Relaxed structures: Pm-3m LuMg(110) on Cmm2 V2MoO8(010)

3 cells of LuMg(110) on 4 of V2MoO8(010), with [001] along [100]; the film is strained by +1.6% and −1.5% in the plane and +0.5% along its normal. The learned potential PET-MAD placed the film on the substrate, for up to three pairs of terminations. DFT then relaxed up to 6 Å on each side of the interface, with the rest of the substrate held and the rest of the film rigid, and the same atoms of each slab alone.

The interface (15 Lu, 15 Mg, 12 Mo, 96 O and 24 V atoms), relaxed in r2SCAN+rVV10:
162
Lattice="3.6542 0 0 0 15.9965 0 0 0 53.76" pbc="T T F"
O 1.704 3.449 6.845
O 1.704 7.449 6.845
O 1.704 11.448 6.845
O 1.704 15.447 6.845
O 3.588 1.367 7.013
O 3.588 5.366 7.013
O 3.588 9.365 7.013
O 3.588 13.364 7.013
V 0.068 3.779 7.25
V 0.068 7.778 7.25
V 0.068 11.777 7.25
V 0.068 15.776 7.25
O 3.653 3.598 8.984
O 3.653 7.597 8.984
O 3.653 11.597 8.984
O 3.653 15.596 8.984
O 3.568 1.61 10.856
O 1.772 3.528 10.862
Mo 3.525 3.913 10.854
O 3.568 5.609 10.856
O 1.772 7.527 10.862
Mo 3.525 7.912 10.854
O 3.568 9.608 10.856
O 1.772 11.526 10.862
Mo 3.525 11.911 10.854
O 3.568 13.607 10.856
O 1.772 15.525 10.862
Mo 3.525 15.91 10.854
O 0 3.604 12.721
O 0 7.604 12.721
O 0 11.603 12.721
O 0 15.602 12.721
O 0 1.577 14.445
O 0 5.576 14.445
O 0 9.575 14.445
O 0 13.575 14.445
V 0 3.973 14.453
V 0 7.972 14.453
V 0 11.971 14.453
V 0 15.97 14.453
O 1.827 3.65 14.855
O 1.827 7.649 14.855
O 1.827 11.648 14.855
O 1.827 15.647 14.855
O 0 3.65 16.432
O 0 7.649 16.432
O 0 11.648 16.432
O 0 15.647 16.432
O 1.827 1.577 16.842
V 1.827 3.973 16.834
O 1.827 5.576 16.842
V 1.827 7.972 16.834
O 1.827 9.575 16.842
V 1.827 11.971 16.834
O 1.827 13.575 16.842
V 1.827 15.97 16.834
O 1.827 3.604 18.567
O 1.827 7.604 18.567
O 1.827 11.603 18.567
O 1.827 15.602 18.567
O 1.827 1.603 20.443
O 0 3.535 20.443
Mo 1.827 3.897 20.443
O 1.827 5.603 20.443
O 0 7.534 20.443
Mo 1.827 7.896 20.443
O 1.827 9.602 20.443
O 0 11.533 20.443
Mo 1.827 11.895 20.443
O 1.827 13.601 20.443
O 0 15.532 20.443
Mo 1.827 15.894 20.443
O 1.827 3.604 22.32
O 1.827 7.604 22.32
O 1.827 11.603 22.32
O 1.827 15.602 22.32
O 1.827 1.577 24.044
O 1.827 5.576 24.044
O 1.827 9.575 24.044
O 1.827 13.575 24.044
V 1.827 3.973 24.052
V 1.827 7.972 24.052
V 1.827 11.971 24.052
V 1.827 15.97 24.052
O 0 3.65 24.454
O 0 7.649 24.454
O 0 11.648 24.454
O 0 15.647 24.454
O 1.827 3.65 26.031
O 1.827 7.649 26.031
O 1.827 11.648 26.031
O 1.827 15.647 26.031
O 0 1.577 26.441
V 0 3.973 26.433
O 0 5.576 26.441
V 0 7.972 26.433
O 0 9.575 26.441
V 0 11.971 26.433
O 0 13.575 26.441
V 0 15.97 26.433
O 0 3.604 28.166
O 0 7.604 28.166
O 0 11.603 28.166
O 0 15.602 28.166
Mo 0 3.774 29.988
Mo 0 7.793 29.981
Mo 0.001 11.769 30.001
Mo 3.654 15.749 29.985
O 3.653 1.453 30.146
O 1.827 3.376 30.101
O 1.827 7.383 30.116
O 0 9.497 30.111
O 1.827 11.382 30.101
O 1.826 15.354 30.147
O 0 5.473 30.205
O 0.001 13.476 30.194
O 0 3.37 32.065
O 3.654 7.625 32.101
O 0 11.457 32.096
O 0 15.548 32.226
V 0 12.135 33.609
V 3.654 3.392 33.698
V 3.653 7.26 33.686
V 0 15.597 33.839
O 3.653 5.336 34.065
O 1.827 3.358 34.218
O 1.826 7.214 34.185
O 1.827 11.938 34.17
O 3.654 1.499 34.427
O 0 13.798 34.549
O 1.827 15.626 34.547
O 3.653 8.867 34.812
Lu 1.826 9.94 34.922
Lu 1.826 5.33 35.234
Mg 1.827 13.711 35.437
Lu 1.827 1.573 35.518
Mg 3.653 8.054 36.688
Mg 3.653 3.632 37.078
Mg 3.652 11.267 37.867
Mg 3.652 0.548 38.602
Mg 3.652 5.977 38.837
Lu 1.825 13.841 39.02
Lu 1.825 8.81 39.081
Lu 1.825 3.095 39.268
Lu 1.825 0.564 41.614
Mg 3.652 3.23 41.614
Lu 1.825 5.896 41.614
Mg 3.652 8.562 41.614
Lu 1.825 11.228 41.614
Mg 3.652 13.894 41.614
Mg 3.653 0.565 44.153
Mg 3.653 5.897 44.153
Mg 3.653 11.229 44.153
Lu 1.824 3.232 44.286
Lu 1.824 8.564 44.286
Lu 1.824 13.896 44.286
Lu 1.828 0.564 46.679
Lu 1.828 5.896 46.679
Lu 1.828 11.228 46.679
Mg 3.653 3.231 46.916
Mg 3.653 8.563 46.916
Mg 3.653 13.895 46.916

The strained slab of Pm-3m LuMg(110) alone (15 Lu and 15 Mg atoms), relaxed in r2SCAN+rVV10:
30
Lattice="3.6542 0 0 0 15.9965 0 0 0 24" pbc="T T F"
Mg 3.648 3.424 6.555
Mg 3.648 8.756 6.555
Mg 3.648 14.088 6.555
Lu 1.821 0.758 6.903
Lu 1.821 6.09 6.903
Lu 1.821 11.422 6.903
Lu 1.821 3.424 9.227
Lu 1.821 8.756 9.227
Lu 1.821 14.088 9.227
Mg 3.648 0.758 9.447
Mg 3.648 6.09 9.447
Mg 3.648 11.422 9.447
Lu 1.821 0.758 12
Mg 3.648 3.424 12
Lu 1.821 6.09 12
Mg 3.648 8.756 12
Lu 1.821 11.422 12
Mg 3.648 14.088 12
Mg 3.649 0.759 14.54
Mg 3.649 6.091 14.54
Mg 3.649 11.423 14.54
Lu 1.819 3.426 14.673
Lu 1.819 8.758 14.673
Lu 1.819 14.09 14.673
Lu 1.823 0.758 17.065
Lu 1.823 6.09 17.065
Lu 1.823 11.422 17.065
Mg 3.649 3.425 17.302
Mg 3.649 8.757 17.302
Mg 3.649 14.089 17.302
